Relaxed structures from a DFT study of the hcp Ru(0001) / 7 atomic planes of N-terminated rock-salt TiN(111) / hcp Ru(0001) junction

They can include metastable forms and reference structures, such as a clean host or a free molecule. Learned potentials proposed many of the starting structures, and made any amorphous part.

The stack (N28Ru90Ti21), relaxed in r2SCAN under constraints:
139
Lattice="8.0479 0 0 -4.024 6.9697 0 0 0 41" pbc="T T F"
Ru 0 1.549 6.5
Ru 2.683 1.549 6.5
Ru 5.365 1.549 6.5
Ru -1.341 3.872 6.5
Ru 1.341 3.872 6.5
Ru 4.024 3.872 6.5
Ru -2.683 6.195 6.5
Ru 0 6.195 6.5
Ru 2.683 6.195 6.5
Ru 0 0 8.64
Ru 2.683 0 8.64
Ru 5.365 0 8.64
Ru -1.341 2.323 8.64
Ru 1.341 2.323 8.64
Ru 4.024 2.323 8.64
Ru -2.683 4.646 8.64
Ru 0 4.646 8.64
Ru 2.683 4.646 8.64
Ru 0.003 1.549 10.767
Ru 2.683 1.551 10.785
Ru 5.366 1.552 10.786
Ru -1.335 3.871 10.777
Ru 1.341 3.881 10.777
Ru 4.023 3.876 10.786
Ru -2.685 6.197 10.766
Ru -0.006 6.194 10.777
Ru 2.683 6.201 10.767
Ru 0 0.002 12.895
Ru -1.337 2.327 12.935
Ru 4.023 2.325 12.928
Ru 1.34 2.354 12.934
Ru -2.656 4.635 12.934
Ru -0.001 4.648 12.924
Ru 2.679 4.651 12.934
Ru -1.342 6.967 12.935
Ru 1.317 6.955 12.934
Ru 0.06 1.528 14.976
Ru 2.706 1.509 14.995
Ru 5.389 1.592 14.995
Ru 3.975 3.876 14.995
Ru -2.733 6.154 14.976
Ru 2.672 6.261 14.977
Ru -1.358 3.829 15.11
Ru 1.388 3.878 15.109
Ru -0.028 6.236 15.109
N 0 4.646 16.538
N 3.457 0.603 16.76
N 5.795 2.692 16.76
N 2.816 3.671 16.758
N 0.53 1.667 16.918
N -2.844 5.673 16.917
N 2.311 6.593 16.918
Ti 4.023 2.321 17.649
Ti 1.71 0.362 17.789
Ti 6.875 1.297 17.788
Ti 3.484 5.302 17.789
Ti 1.148 3.302 17.868
Ti -1.739 4.32 17.869
Ti 0.586 6.308 17.868
N 5.168 1.004 19.076
N 2.309 1.987 19.075
N -0.569 2.989 19.108
N 4.591 3.971 19.076
N 1.716 4.979 19.108
N -1.15 5.964 19.108
N 4.023 6.967 19.143
Ti 3.458 0.657 20.267
Ti 0.563 1.66 20.328
Ti 5.746 2.663 20.267
Ti 2.864 3.641 20.266
Ti -0.001 4.643 20.297
Ti -2.867 5.646 20.329
Ti 2.3 6.624 20.328
N 1.713 0.33 21.52
N 6.902 1.314 21.519
N 4.023 2.32 21.451
N 1.148 3.323 21.486
N -1.718 4.308 21.486
N 3.455 5.316 21.519
N 0.567 6.298 21.486
Ti -0.588 2.979 22.726
Ti 1.736 4.967 22.727
Ti -1.15 5.985 22.727
Ti 5.195 1.021 22.807
Ti 2.312 1.955 22.806
Ti 4.562 3.985 22.806
Ti 4.023 6.967 22.944
N 3.492 0.651 23.677
N 5.735 2.695 23.677
N 2.842 3.614 23.677
N 0.565 1.715 23.835
N -2.818 5.616 23.836
N 2.251 6.596 23.835
N -0.001 4.642 24.056
Ru 0.028 3.053 25.485
Ru -1.388 5.411 25.487
Ru 1.358 5.46 25.486
Ru 6.684 0.727 25.6
Ru 1.319 0.811 25.6
Ru 3.964 0.791 25.619
Ru 5.376 3.028 25.618
Ru 2.733 3.135 25.618
Ru 4.073 5.414 25.601
Ru -1.316 2.334 27.661
Ru 1.343 2.322 27.66
Ru 4.025 2.318 27.7
Ru -2.678 4.638 27.661
Ru 0.002 4.641 27.671
Ru 2.656 4.655 27.661
Ru -1.339 6.935 27.661
Ru 1.337 6.963 27.66
Ru 4.025 6.964 27.667
Ru 1.342 0.769 29.81
Ru 4.022 0.771 29.829
Ru 6.707 0.769 29.809
Ru 0.007 3.096 29.818
Ru 2.686 3.093 29.829
Ru 5.366 3.088 29.828
Ru -1.34 5.408 29.818
Ru 1.336 5.418 29.818
Ru 4.025 5.414 29.809
Ru -1.34 2.32 31.955
Ru 1.343 2.32 31.955
Ru 4.025 2.32 31.955
Ru -2.681 4.644 31.955
Ru 0.001 4.644 31.955
Ru 2.684 4.644 31.955
Ru -4.023 6.967 31.955
Ru -1.34 6.967 31.955
Ru 1.343 6.967 31.955
Ru 1.343 0.772 34.095
Ru 4.025 0.772 34.095
Ru 6.708 0.772 34.095
Ru 0.001 3.095 34.095
Ru 2.684 3.095 34.095
Ru 5.367 3.095 34.095
Ru -1.34 5.418 34.095
Ru 1.343 5.418 34.095
Ru 4.025 5.418 34.095

The stack (N28Ru90Ti21), relaxed in r2SCAN under constraints:
139
Lattice="8.0479 0 0 -4.024 6.9697 0 0 0 41" pbc="T T F"
Ru 0 1.549 6.5
Ru 2.683 1.549 6.5
Ru 5.365 1.549 6.5
Ru -1.341 3.872 6.5
Ru 1.341 3.872 6.5
Ru 4.024 3.872 6.5
Ru -2.683 6.195 6.5
Ru 0 6.195 6.5
Ru 2.683 6.195 6.5
Ru 0 0 8.64
Ru 2.683 0 8.64
Ru 5.365 0 8.64
Ru -1.341 2.323 8.64
Ru 1.341 2.323 8.64
Ru 4.024 2.323 8.64
Ru -2.683 4.646 8.64
Ru 0 4.646 8.64
Ru 2.683 4.646 8.64
Ru 0.002 1.55 10.767
Ru 2.682 1.552 10.786
Ru 5.366 1.552 10.787
Ru -1.335 3.872 10.777
Ru 1.341 3.882 10.777
Ru 4.023 3.876 10.787
Ru -2.685 6.197 10.766
Ru -0.006 6.195 10.777
Ru 2.683 6.202 10.767
Ru 0 0.003 12.896
Ru -1.337 2.328 12.936
Ru 4.023 2.327 12.929
Ru 1.339 2.355 12.935
Ru -2.656 4.636 12.935
Ru -0.001 4.65 12.925
Ru 2.678 4.653 12.935
Ru -1.342 6.969 12.936
Ru 1.317 6.957 12.935
Ru 0.06 1.53 14.978
Ru 2.705 1.511 14.995
Ru 5.388 1.594 14.996
Ru 3.975 3.877 14.995
Ru -2.732 6.156 14.978
Ru 2.672 6.263 14.979
Ru -1.358 3.831 15.111
Ru 1.388 3.881 15.109
Ru -0.028 6.238 15.111
N 0 4.651 16.541
N 3.458 0.609 16.761
N 5.795 2.697 16.761
N 2.818 3.677 16.761
N 0.532 1.674 16.919
N -2.844 5.678 16.919
N 2.312 6.6 16.918
Ti 4.024 2.327 17.645
Ti 1.712 0.365 17.793
Ti 6.879 1.306 17.792
Ti 3.48 5.31 17.792
Ti 1.149 3.308 17.87
Ti -1.738 4.327 17.871
Ti 0.588 6.316 17.871
N 0 0.004 19.146
N 5.166 1.011 19.081
N 2.312 1.997 19.081
N -0.57 2.995 19.109
N 4.594 3.976 19.081
N 1.719 4.986 19.109
N -1.149 5.972 19.109
Ti 3.452 0.666 20.278
Ti 0.564 1.666 20.326
Ti 5.748 2.663 20.279
Ti 2.871 3.653 20.278
Ti 0 4.651 20.286
Ti -2.867 5.655 20.327
Ti 2.302 6.631 20.327
N 1.711 0.343 21.522
N 6.898 1.317 21.521
N 4.024 2.328 21.467
N 1.15 3.328 21.483
N -1.721 4.317 21.484
N 3.462 5.322 21.521
N 0.571 6.308 21.483
Ti -0.562 3 22.732
Ti 1.712 4.991 22.731
Ti -1.15 5.964 22.732
Ti 5.196 1.028 22.841
Ti 2.311 1.964 22.839
Ti 4.564 3.994 22.84
Ti 0 0.006 22.905
N 3.481 0.645 23.688
N 5.753 2.701 23.689
N 2.837 3.64 23.69
N 0.563 1.734 23.844
N -2.807 5.625 23.846
N 2.244 6.595 23.844
N -0.001 4.649 23.94
Ru 0.019 3.088 25.504
Ru -1.361 5.41 25.505
Ru 1.339 5.445 25.502
Ru 6.656 0.717 25.6
Ru 1.315 0.847 25.599
Ru 3.961 0.784 25.631
Ru 5.388 3.04 25.631
Ru 2.721 3.148 25.63
Ru 4.098 5.405 25.599
Ru -0.003 1.549 27.675
Ru 2.673 1.545 27.697
Ru 5.372 1.545 27.697
Ru -1.33 3.877 27.655
Ru 1.329 3.881 27.654
Ru 4.023 3.882 27.697
Ru -2.684 6.197 27.675
Ru -0.002 6.182 27.655
Ru 2.684 6.194 27.675
Ru 1.34 0.78 29.836
Ru 4.019 0.774 29.828
Ru 6.701 0.772 29.836
Ru -0.002 3.1 29.809
Ru 2.683 3.101 29.828
Ru 5.366 3.095 29.829
Ru -1.339 5.421 29.809
Ru 1.338 5.418 29.808
Ru 4.028 5.418 29.836
Ru -0.001 1.546 31.963
Ru 2.681 1.546 31.963
Ru 5.364 1.546 31.963
Ru -1.342 3.869 31.963
Ru 1.34 3.869 31.963
Ru 4.023 3.869 31.963
Ru -2.684 6.192 31.963
Ru -0.001 6.192 31.963
Ru 2.681 6.192 31.963
Ru 1.34 0.771 34.103
Ru 4.023 0.771 34.103
Ru 6.705 0.771 34.103
Ru -0.001 3.095 34.103
Ru 2.681 3.095 34.103
Ru 5.364 3.095 34.103
Ru -1.342 5.418 34.103
Ru 1.34 5.418 34.103
Ru 4.023 5.418 34.103

The stack (N28Ru90Ti21), relaxed in r2SCAN under constraints:
139
Lattice="8.0479 0 0 -4.024 6.9697 0 0 0 41" pbc="T T F"
Ru 0 1.549 6.5
Ru 2.683 1.549 6.5
Ru 5.365 1.549 6.5
Ru -1.341 3.872 6.5
Ru 1.341 3.872 6.5
Ru 4.024 3.872 6.5
Ru -2.683 6.195 6.5
Ru 0 6.195 6.5
Ru 2.683 6.195 6.5
Ru 0 0 8.64
Ru 2.683 0 8.64
Ru 5.365 0 8.64
Ru -1.341 2.323 8.64
Ru 1.341 2.323 8.64
Ru 4.024 2.323 8.64
Ru -2.683 4.646 8.64
Ru 0 4.646 8.64
Ru 2.683 4.646 8.64
Ru 2.685 1.549 10.767
Ru 0.001 1.551 10.786
Ru 5.365 1.55 10.786
Ru -1.342 3.875 10.786
Ru 1.347 3.871 10.777
Ru 4.023 3.881 10.777
Ru -2.683 6.201 10.767
Ru -0.003 6.196 10.766
Ru 2.677 6.194 10.778
Ru 2.682 0 12.896
Ru -1.342 2.324 12.927
Ru 1.346 2.326 12.936
Ru 4.022 2.352 12.934
Ru 0.026 4.634 12.934
Ru 2.681 4.647 12.926
Ru 5.361 4.65 12.935
Ru 1.341 6.965 12.937
Ru 3.998 6.954 12.935
Ru 2.742 1.526 14.977
Ru 5.388 1.508 14.995
Ru 0.023 1.592 14.994
Ru -1.392 3.874 14.994
Ru -0.05 6.152 14.98
Ru -2.694 6.259 14.98
Ru 1.322 3.827 15.114
Ru 4.069 3.877 15.111
Ru 2.655 6.235 15.116
N 2.681 4.641 16.539
N 6.138 0.596 16.763
N 0.426 2.688 16.763
N 5.5 3.666 16.759
N 3.215 1.664 16.918
N -0.157 5.66 16.919
N -3.06 6.588 16.921
Ti 6.699 2.311 17.637
Ti 4.388 0.349 17.784
Ti 1.515 1.3 17.784
Ti -1.885 5.3 17.78
Ti 3.834 3.3 17.874
Ti 0.942 4.309 17.886
Ti 3.269 6.307 17.885
N -0.201 0.995 19.082
N 4.994 1.985 19.077
N 2.108 2.986 19.107
N -0.769 3.966 19.086
N 4.391 4.972 19.108
N 1.534 5.958 19.117
N -1.344 6.956 19.14
Ti 6.106 0.657 20.281
Ti 3.241 1.67 20.298
Ti 0.378 2.625 20.278
Ti 5.57 3.661 20.267
Ti 2.674 4.624 20.326
Ti -0.167 5.651 20.332
Ti -3.059 6.595 20.311
N 4.394 0.325 21.518
N 1.541 1.307 21.486
N -1.344 2.331 21.471
N 3.836 3.307 21.495
N 0.956 4.317 21.518
N -1.906 5.288 21.518
N 3.241 6.297 21.485
Ti 2.68 0.024 22.797
Ti -0.191 0.984 22.823
Ti 4.992 1.99 22.755
Ti 2.099 2.96 22.775
Ti -0.801 3.97 22.805
Ti 4.384 4.969 22.772
Ti 1.559 5.948 22.827
N 6.142 0.659 23.679
N 0.362 2.636 23.677
N -3.072 6.642 23.681
N 3.27 1.662 23.839
N 5.542 3.647 23.834
N 2.683 4.615 23.845
N -0.191 5.632 24.028
Ru 3.769 0.261 25.481
Ru -1.541 4.783 25.483
Ru 1.211 4.89 25.495
Ru 1.099 0.153 25.621
Ru 6.489 0.283 25.617
Ru -0.118 2.524 25.62
Ru 2.522 2.508 25.622
Ru 5.182 2.579 25.619
Ru 3.786 4.849 25.622
Ru -0.194 5.635 27.646
Ru -0.193 0.989 27.694
Ru 2.495 0.974 27.66
Ru 5.152 0.973 27.671
Ru -1.525 3.323 27.659
Ru 1.145 3.335 27.675
Ru 3.831 3.312 27.686
Ru -2.853 5.625 27.675
Ru 2.474 5.637 27.665
Ru 1.145 0.214 29.833
Ru 3.825 0.212 29.821
Ru 6.513 0.22 29.832
Ru -0.189 2.536 29.833
Ru 2.489 2.536 29.812
Ru 5.176 2.539 29.811
Ru -1.527 4.859 29.821
Ru 1.146 4.869 29.822
Ru 3.829 4.865 29.811
Ru -0.193 0.988 31.96
Ru 2.49 0.988 31.96
Ru 5.172 0.988 31.96
Ru -1.534 3.312 31.96
Ru 1.148 3.312 31.96
Ru 3.831 3.312 31.96
Ru -2.876 5.635 31.96
Ru -0.193 5.635 31.96
Ru 2.49 5.635 31.96
Ru 1.148 0.214 34.101
Ru 3.831 0.214 34.101
Ru 6.514 0.214 34.101
Ru -0.193 2.537 34.101
Ru 2.49 2.537 34.101
Ru 5.172 2.537 34.101
Ru -1.534 4.86 34.101
Ru 1.148 4.86 34.101
Ru 3.831 4.86 34.101

The stack (N28Ru90Ti21), relaxed in r2SCAN under constraints:
139
Lattice="8.0479 0 0 -4.024 6.9697 0 0 0 41" pbc="T T F"
Ru 0 1.549 6.5
Ru 2.683 1.549 6.5
Ru 5.365 1.549 6.5
Ru -1.341 3.872 6.5
Ru 1.341 3.872 6.5
Ru 4.024 3.872 6.5
Ru -2.683 6.195 6.5
Ru 0 6.195 6.5
Ru 2.683 6.195 6.5
Ru 0 0 8.64
Ru 2.683 0 8.64
Ru 5.365 0 8.64
Ru -1.341 2.323 8.64
Ru 1.341 2.323 8.64
Ru 4.024 2.323 8.64
Ru -2.683 4.646 8.64
Ru 0 4.646 8.64
Ru 2.683 4.646 8.64
Ru 0.005 1.556 10.768
Ru 2.683 1.552 10.809
Ru 5.369 1.553 10.771
Ru -1.342 3.874 10.787
Ru 1.339 3.878 10.771
Ru 4.024 3.869 10.768
Ru -2.683 6.195 10.771
Ru -0.006 6.201 10.768
Ru 2.683 6.198 10.772
Ru 0.003 0.016 12.898
Ru 2.67 0.009 12.939
Ru 5.352 0 12.898
Ru -1.343 2.336 12.926
Ru 1.353 2.333 12.942
Ru 4.024 2.312 12.942
Ru -2.673 4.646 12.928
Ru -0.01 4.643 12.925
Ru 2.692 4.64 12.896
Ru 0.03 1.492 14.976
Ru 5.422 1.55 14.986
Ru 1.314 3.926 14.985
Ru 3.958 3.882 14.974
Ru -2.711 6.151 14.988
Ru 2.683 6.198 14.951
Ru 0.038 6.255 14.975
Ru -1.344 3.874 15.256
Ru 2.684 1.558 15.437
N 3.813 0.216 16.79
N 0.967 1.236 16.79
N 6.15 2.284 16.792
N 3.283 3.191 16.789
N 0.322 4.184 16.79
N -2.435 5.163 16.799
N 2.699 6.2 16.946
Ti 7.263 0.908 17.805
Ti 4.445 1.869 17.796
Ti 1.528 2.908 17.775
Ti 3.867 4.867 17.807
Ti 0.966 5.835 17.784
Ti -1.933 6.848 17.791
Ti -1.336 3.882 17.96
N 5.571 0.57 19.102
N 2.689 1.547 19.091
N -0.176 2.531 19.125
N 4.975 3.546 19.124
N 2.106 4.535 19.102
N -0.759 5.545 19.125
N -3.622 6.519 19.118
Ti 3.865 0.193 20.281
Ti 0.972 1.222 20.312
Ti 6.128 2.242 20.329
Ti 3.254 3.192 20.278
Ti 0.409 4.203 20.302
Ti 2.691 6.222 20.322
Ti -2.507 5.203 20.363
N 7.3 0.876 21.53
N 4.412 1.881 21.472
N 1.538 2.885 21.494
N -1.322 3.875 21.508
N 3.843 4.88 21.532
N 0.963 5.858 21.5
N -1.917 6.862 21.526
Ti -0.194 2.535 22.737
Ti 2.136 4.536 22.723
Ti -0.758 5.539 22.742
Ti 5.579 0.577 22.821
Ti 2.708 1.522 22.813
Ti 4.96 3.547 22.841
Ti -3.633 6.533 22.973
N 3.881 0.211 23.691
N 6.133 2.253 23.694
N 3.228 3.179 23.69
N 0.961 1.279 23.848
N 2.645 6.159 23.848
N -2.425 5.183 23.853
N 0.39 4.206 24.07
Ru 0.419 2.618 25.496
Ru -0.995 4.974 25.506
Ru 1.751 5.024 25.497
Ru 7.074 0.291 25.616
Ru 1.709 0.375 25.615
Ru 4.354 0.355 25.633
Ru 5.766 2.593 25.632
Ru 3.123 2.7 25.631
Ru 4.465 4.98 25.618
Ru -0.925 1.899 27.677
Ru 1.734 1.887 27.675
Ru 4.415 1.882 27.715
Ru -2.287 4.203 27.677
Ru 0.393 4.206 27.686
Ru 3.047 4.219 27.676
Ru -3.632 6.53 27.684
Ru -0.948 6.5 27.678
Ru 1.728 6.527 27.675
Ru 1.733 0.334 29.826
Ru 4.413 0.336 29.844
Ru 7.097 0.334 29.825
Ru 0.397 2.661 29.834
Ru 3.077 2.658 29.845
Ru 5.756 2.653 29.844
Ru -0.949 4.974 29.835
Ru 1.727 4.983 29.834
Ru 4.416 4.979 29.825
Ru -0.95 1.886 31.971
Ru 1.733 1.886 31.971
Ru 4.416 1.886 31.971
Ru -2.291 4.209 31.971
Ru 0.392 4.209 31.971
Ru 3.074 4.209 31.971
Ru -3.632 6.532 31.971
Ru -0.95 6.532 31.971
Ru 1.733 6.532 31.971
Ru 1.733 0.337 34.111
Ru 4.416 0.337 34.111
Ru 7.098 0.337 34.111
Ru 0.392 2.66 34.111
Ru 3.074 2.66 34.111
Ru 5.757 2.66 34.111
Ru -0.95 4.983 34.111
Ru 1.733 4.983 34.111
Ru 4.416 4.983 34.111

The stack (N28Ru90Ti21), relaxed in r2SCAN under constraints:
139
Lattice="8.0479 0 0 -4.024 6.9697 0 0 0 41" pbc="T T F"
Ru 0 1.549 6.5
Ru 2.683 1.549 6.5
Ru 5.365 1.549 6.5
Ru -1.341 3.872 6.5
Ru 1.341 3.872 6.5
Ru 4.024 3.872 6.5
Ru -2.683 6.195 6.5
Ru 0 6.195 6.5
Ru 2.683 6.195 6.5
Ru 0 0 8.64
Ru 2.683 0 8.64
Ru 5.365 0 8.64
Ru -1.341 2.323 8.64
Ru 1.341 2.323 8.64
Ru 4.024 2.323 8.64
Ru -2.683 4.646 8.64
Ru 0 4.646 8.64
Ru 2.683 4.646 8.64
Ru 2.682 1.548 10.777
Ru -0.003 1.555 10.779
Ru 5.365 1.552 10.788
Ru -1.344 3.877 10.778
Ru 1.342 3.875 10.767
Ru 4.023 3.871 10.779
Ru -2.682 6.198 10.792
Ru 0.004 6.199 10.779
Ru 2.685 6.2 10.777
Ru 2.691 0.006 12.938
Ru 5.368 0.022 12.933
Ru 8.04 0.008 12.937
Ru 1.347 2.328 12.909
Ru 4.038 2.314 12.933
Ru 6.689 2.32 12.93
Ru -0.001 4.645 12.909
Ru 5.364 4.641 12.937
Ru 2.677 4.655 12.907
Ru 2.613 1.509 15.001
Ru -0.023 1.592 14.986
Ru 4.001 3.839 14.984
Ru 1.342 3.878 14.968
Ru -1.345 3.96 15.005
Ru -2.685 6.199 15.005
Ru 0.043 6.196 14.989
Ru 2.756 6.162 15.004
Ru 5.356 1.553 15.446
N 1.914 0.862 16.829
N -0.958 1.887 16.786
N 4.249 2.899 16.795
N -1.545 4.919 16.826
N 3.689 5.884 16.823
N 0.759 6.892 16.789
N 1.346 3.896 16.957
Ti 6.521 0.212 17.795
Ti 3.627 1.258 17.815
Ti 0.792 2.204 17.777
Ti 5.976 3.244 17.816
Ti 3.087 4.243 17.799
Ti 0.17 5.224 17.809
Ti -2.678 6.212 17.91
N 0.195 0.584 19.118
N 5.372 1.567 19.097
N 2.497 2.553 19.118
N -0.384 3.577 19.125
N 4.797 4.544 19.127
N 1.938 5.556 19.122
N -0.935 6.543 19.132
Ti 1.942 0.904 20.313
Ti -0.946 1.903 20.275
Ti 4.231 2.908 20.317
Ti 1.343 3.874 20.329
Ti 3.633 5.873 20.312
Ti 0.782 6.884 20.324
Ti -1.535 4.899 20.362
N 6.51 0.244 21.498
N 3.637 1.234 21.521
N 0.778 2.247 21.501
N 5.959 3.216 21.521
N 3.074 4.237 21.524
N 0.202 5.22 21.534
N -2.668 6.207 21.509
Ti 0.201 0.577 22.658
Ti 5.398 1.575 22.823
Ti 2.494 2.542 22.824
Ti -0.404 3.54 22.841
Ti 4.777 4.579 22.837
Ti 1.953 5.537 22.838
Ti -0.953 6.581 22.85
N 4.224 2.895 23.684
N 1.861 0.887 23.837
N -0.899 1.859 23.834
N 1.323 3.887 23.837
N -1.52 4.912 23.841
N 3.657 5.957 23.837
N 0.795 6.864 23.838
Ru 0.201 5.225 25.19
Ru 0.195 0.576 25.358
Ru 2.852 0.626 25.644
Ru -1.173 2.851 25.643
Ru 2.937 5.22 25.642
Ru 5.496 0.582 25.654
Ru 4.222 2.899 25.678
Ru 1.577 2.953 25.651
Ru -2.454 5.162 25.654
Ru 1.529 1.343 27.704
Ru 4.23 1.339 27.732
Ru 6.913 1.346 27.702
Ru 0.186 3.679 27.688
Ru 2.867 3.669 27.73
Ru 5.566 3.686 27.731
Ru -1.133 6.003 27.689
Ru 1.539 5.982 27.686
Ru 4.22 6.006 27.704
Ru 0.197 0.575 29.842
Ru 0.197 5.221 29.819
Ru 2.877 0.579 29.859
Ru 5.563 0.569 29.862
Ru -1.144 2.895 29.859
Ru 1.533 2.901 29.861
Ru 4.221 2.898 29.857
Ru -2.481 5.226 29.862
Ru 2.884 5.222 29.859
Ru 1.539 1.347 31.989
Ru 4.221 1.347 31.989
Ru 6.904 1.347 31.989
Ru 0.197 3.67 31.989
Ru 2.88 3.67 31.989
Ru 5.562 3.67 31.989
Ru -1.144 5.993 31.989
Ru 1.539 5.993 31.989
Ru 4.221 5.993 31.989
Ru 0.197 0.572 34.129
Ru 2.88 0.572 34.129
Ru 5.562 0.572 34.129
Ru -1.144 2.896 34.129
Ru 1.539 2.896 34.129
Ru 4.221 2.896 34.129
Ru -2.485 5.219 34.129
Ru 0.197 5.219 34.129
Ru 2.88 5.219 34.129

The stack (N28Ru89Ti21), relaxed in r2SCAN under constraints:
138
Lattice="8.0479 0 0 -4.024 6.9697 0 0 0 41" pbc="T T F"
Ru 0 1.549 6.5
Ru 2.683 1.549 6.5
Ru 5.365 1.549 6.5
Ru -1.341 3.872 6.5
Ru 1.341 3.872 6.5
Ru 4.024 3.872 6.5
Ru -2.683 6.195 6.5
Ru 0 6.195 6.5
Ru 2.683 6.195 6.5
Ru 0 0 8.64
Ru 2.683 0 8.64
Ru 5.365 0 8.64
Ru -1.341 2.323 8.64
Ru 1.341 2.323 8.64
Ru 4.024 2.323 8.64
Ru -2.683 4.646 8.64
Ru 0 4.646 8.64
Ru 2.683 4.646 8.64
Ru 0.002 1.55 10.767
Ru 2.682 1.552 10.786
Ru 5.366 1.553 10.787
Ru -1.335 3.872 10.778
Ru 1.34 3.882 10.777
Ru 4.023 3.877 10.787
Ru -2.686 6.198 10.767
Ru -0.006 6.195 10.778
Ru 2.683 6.202 10.767
Ru -0.001 0.003 12.896
Ru -1.337 2.328 12.936
Ru 4.022 2.327 12.929
Ru 1.339 2.356 12.934
Ru -2.656 4.636 12.935
Ru -0.002 4.65 12.925
Ru 2.678 4.653 12.934
Ru -1.343 6.969 12.936
Ru 1.316 6.957 12.935
Ru 0.06 1.53 14.977
Ru 2.704 1.51 14.996
Ru 5.387 1.595 14.995
Ru 3.974 3.878 14.996
Ru -2.733 6.155 14.978
Ru 2.671 6.263 14.978
Ru -1.359 3.831 15.111
Ru 1.386 3.881 15.109
Ru -0.028 6.239 15.112
N 0.002 4.649 16.545
N 3.46 0.607 16.76
N 5.798 2.696 16.761
N 2.82 3.676 16.761
N 0.536 1.672 16.918
N -2.839 5.676 16.92
N 2.316 6.594 16.92
Ti 4.029 2.324 17.649
Ti 1.712 0.366 17.794
Ti 6.879 1.304 17.783
Ti 3.488 5.307 17.795
Ti 1.154 3.308 17.867
Ti -1.73 4.326 17.874
Ti 0.59 6.313 17.873
N 0.004 0 19.145
N 5.171 1.008 19.078
N 2.314 1.994 19.081
N -0.566 2.995 19.11
N 4.595 3.979 19.082
N 1.72 4.982 19.114
N -1.144 5.969 19.114
Ti 3.451 0.664 20.269
Ti 0.552 1.666 20.322
Ti 5.734 2.665 20.266
Ti 2.872 3.645 20.278
Ti 0.012 4.649 20.309
Ti -2.856 5.655 20.335
Ti 2.308 6.636 20.328
N 1.72 0.336 21.513
N 6.898 1.316 21.51
N 4.027 2.332 21.455
N 1.157 3.327 21.493
N -1.719 4.321 21.494
N 3.457 5.319 21.527
N 0.58 6.3 21.486
Ti -0.594 2.977 22.712
Ti 5.2 1.015 22.795
Ti 2.301 1.986 22.801
Ti 1.748 4.979 22.772
Ti -1.138 5.981 22.77
Ti 4.582 4.028 22.856
Ti 4.035 6.941 22.955
N 3.493 0.673 23.651
N 5.727 2.683 23.688
N 2.869 3.638 23.73
N 0.558 1.714 23.827
N -2.81 5.675 23.846
N 2.268 6.574 23.856
N -0.054 4.601 23.989
Ru -0.108 2.985 25.477
Ru -1.513 5.349 25.475
Ru 1.144 5.395 25.522
Ru 1.206 0.734 25.567
Ru 3.832 0.728 25.604
Ru 6.549 0.661 25.581
Ru 5.274 2.947 25.611
Ru 2.609 3.07 25.619
Ru 1.197 2.248 27.647
Ru 2.544 4.61 27.622
Ru 5.206 4.583 27.622
Ru -1.487 6.863 27.636
Ru 3.895 6.875 27.643
Ru 3.885 2.26 27.684
Ru 6.597 2.269 27.661
Ru -0.143 4.573 27.658
Ru 1.21 6.904 27.653
Ru 1.205 0.699 29.784
Ru 3.882 0.703 29.795
Ru 6.574 0.701 29.789
Ru -0.132 3.028 29.79
Ru 2.548 3.033 29.801
Ru 5.226 3.024 29.807
Ru -1.485 5.341 29.794
Ru 3.884 5.347 29.759
Ru 1.198 5.352 29.8
Ru 1.203 2.254 31.927
Ru 3.886 2.254 31.927
Ru 6.568 2.254 31.927
Ru -0.138 4.577 31.927
Ru 2.544 4.577 31.927
Ru 5.227 4.577 31.927
Ru -1.48 6.901 31.927
Ru 1.203 6.901 31.927
Ru 3.886 6.901 31.927
Ru 1.203 0.705 34.067
Ru 3.886 0.705 34.067
Ru 6.568 0.705 34.067
Ru -0.138 3.029 34.067
Ru 2.544 3.029 34.067
Ru 5.227 3.029 34.067
Ru -1.48 5.352 34.067
Ru 1.203 5.352 34.067
Ru 3.886 5.352 34.067
